Relaxed structures: Fm-3m PbF2(110) on Cmc21 BaZnF4(010)

1 cell of PbF2(110) on 1 of BaZnF4(010), with [1-10] along [100]; the film is strained by +1.1% and −2.2% in the plane and +0.7% along its normal. The learned potential PET-MAD placed the film on the substrate, for up to three pairs of terminations. DFT then relaxed up to 6 Å on each side of the interface, with the rest of the substrate held and the rest of the film rigid, and the same atoms of each slab alone.

The interface (6 Ba, 42 F, 9 Pb and 6 Zn atoms), relaxed in r2SCAN+rVV10:
63
Lattice="4.2128 0 0 0 5.7647 0 0 0 51.84" pbc="T T F"
F 2.104 4.337 6.605
F 2.106 1.526 7.033
Ba 4.21 2.943 7.545
Zn 2.106 5.641 8.043
F 0.001 5.594 8.299
F 2.108 3.821 9.129
F 2.107 0.862 9.792
F 0.001 2.649 10.532
Zn 2.106 2.677 10.728
Ba 0 5.754 11.508
F 2.106 4.236 11.897
F 2.106 1.475 12.302
F 0 4.358 13.729
F 0 1.354 14.133
Ba 2.106 2.872 14.523
Zn 0 5.557 15.316
F 2.106 5.519 15.488
F 0 3.696 16.197
F 0 0.813 16.997
F 2.106 2.636 17.706
Zn 0 2.674 17.878
Ba 2.106 5.754 18.671
F 0 4.236 19.061
F 0 1.475 19.465
F 2.106 4.358 20.892
F 2.106 1.354 21.297
Ba 0 2.88 21.667
Zn 2.107 5.56 22.481
F 0.001 5.523 22.609
F 2.107 3.682 23.349
F 2.106 0.781 24.188
F 4.212 2.613 24.925
Zn 2.106 2.651 25
Ba 0 0.025 26.011
F 2.106 4.233 26.185
F 2.107 1.489 26.635
F 0 4.546 28.371
F 0 1.645 28.51
Pb 2.104 3.03 28.565
Pb 0.004 0.161 30.52
F 2.11 1.591 30.549
F 2.11 4.5 30.604
F 0.004 1.583 32.647
Pb 2.109 3.042 32.686
F 0.004 4.461 32.687
Pb 4.212 0.154 34.761
F 2.106 1.595 34.761
F 2.106 4.478 34.761
F 4.212 1.595 36.859
Pb 2.106 3.037 36.859
F 4.212 4.478 36.859
Pb 4.212 0.154 38.956
F 2.106 1.595 38.956
F 2.106 4.478 38.956
F 0.003 1.614 41.022
Pb 2.102 3.034 41.019
F 0.002 4.455 41.022
Pb 4.209 0.152 43.27
F 2.102 1.654 43.272
F 2.106 4.415 43.272
F 0.007 1.662 45.114
F 0.005 4.395 45.11
Pb 2.084 3.033 45.176

The strained slab of Fm-3m PbF2(110) alone (18 F and 9 Pb atoms), relaxed in r2SCAN+rVV10:
27
Lattice="4.2128 0 0 0 5.7647 0 0 0 30.24" pbc="T T F"
Pb 2.093 3.033 6.833
F 0.003 1.668 6.899
F 0.001 4.396 6.907
Pb 4.209 0.152 8.727
F 2.101 1.652 8.718
F 2.103 4.416 8.717
F 0 1.614 10.969
Pb 2.104 3.032 10.971
F 0.001 4.45 10.972
Pb 4.212 0.151 13.022
F 2.106 1.592 13.022
F 2.106 4.475 13.022
F 4.212 1.592 15.12
Pb 2.106 3.033 15.12
F 4.212 4.475 15.12
Pb 4.212 0.151 17.217
F 2.106 1.592 17.217
F 2.106 4.475 17.217
F 0.003 1.611 19.283
Pb 2.102 3.031 19.279
F 0.001 4.452 19.282
Pb 4.208 0.149 21.531
F 2.102 1.651 21.533
F 2.105 4.412 21.532
F 0.007 1.659 23.375
Pb 2.084 3.03 23.437
F 0.005 4.392 23.371
